Relaxed surfaces of PdTl2As (R3m)

Miller indices refer to the conventional cell with roughly a = 4.3 Å, c = 20.6 Å. A slab's termination, or an adsorbate's site, needn't be the most stable one. Unless it was free, the lattice is the bulk crystal's, which may come from another functional.

A (0001) slab with CO added as an adsorbate (6 As, 1 C, 1 O, 6 Pd and 12 Tl atoms), relaxed in r2SCAN+rVV10 with the first 15 atoms held:
26
Lattice="0 7.3074 0 -6.3284 3.6537 0 0 0 25.0899" pbc="T T F"
Tl 0 0 5.9
Tl -2.109 3.654 5.9
Tl -4.219 7.307 5.9
As -2.109 1.218 8.002
Pd -4.219 2.436 7.993
Pd 0 2.436 7.993
As -4.219 4.872 8.002
As 0 4.872 8.002
Pd -2.109 6.09 7.993
Tl 0 0 10.04
Tl -2.109 3.654 10.04
Tl -4.219 7.307 10.04
Tl -4.219 2.436 12.55
Tl 0 2.436 12.55
Tl -2.109 6.09 12.55
As -0.155 0.091 14.508
As -2.107 3.473 14.509
Pd -4.216 4.87 14.506
As -4.065 7.395 14.508
Pd -6.327 8.527 14.506
Pd -2.106 1.218 15.814
Tl -4.664 2.694 16.729
Tl -2.107 5.573 16.729
Tl -5.885 6.344 16.727
C -2.122 8.518 17.749
O -2.116 8.519 18.898

A (0001) slab with CO added as an adsorbate (6 As, 1 C, 1 O, 6 Pd and 12 Tl atoms), relaxed in r2SCAN+rVV10 with the first 15 atoms held:
26
Lattice="0 7.3074 0 -6.3284 3.6537 0 0 0 25.0899" pbc="T T F"
Tl -4.219 2.436 5.892
Tl 0 2.436 5.892
Tl -2.109 6.09 5.892
As 0 0 7.978
Pd -2.109 1.218 8.036
As -2.109 3.654 7.978
Pd -4.219 4.872 8.036
Pd 0 4.872 8.036
As -4.219 7.307 7.978
Tl -4.219 2.436 10.04
Tl 0 2.436 10.04
Tl -2.109 6.09 10.04
Tl 0 0 12.55
Tl -2.109 3.654 12.55
Tl -4.219 7.307 12.55
As -2.263 1.309 14.488
As -4.215 4.693 14.495
Pd -6.325 6.087 14.549
As -6.179 8.61 14.483
Pd -2.108 6.092 14.55
Pd -4.213 2.434 15.805
Tl -1.675 3.903 16.718
Tl -4.221 6.803 16.723
Tl -0.439 7.559 16.721
C -4.239 9.738 17.744
O -4.225 9.741 18.892

A (0001) slab (6 As, 6 Pd and 12 Tl atoms), relaxed in r2SCAN+rVV10 with the first 15 atoms held:
24
Lattice="0 7.3074 0 -6.3284 3.6537 0 0 0 25.0899" pbc="T T F"
Tl 0 0 5.9
Tl -2.109 3.654 5.9
Tl -4.219 7.307 5.9
As -2.109 1.218 8.002
Pd -4.219 2.436 7.993
Pd 0 2.436 7.993
As -4.219 4.872 8.002
As 0 4.872 8.002
Pd -2.109 6.09 7.993
Tl 0 0 10.04
Tl -2.109 3.654 10.04
Tl -4.219 7.307 10.04
Tl -4.219 2.436 12.55
Tl 0 2.436 12.55
Tl -2.109 6.09 12.55
Pd -2.108 1.219 14.571
As -6.327 3.653 14.635
As -2.109 3.656 14.635
Pd -4.218 4.873 14.57
As -4.219 7.308 14.635
Pd -6.327 8.526 14.57
Tl -4.221 2.437 16.72
Tl -6.325 6.091 16.72
Tl -2.11 6.086 16.72
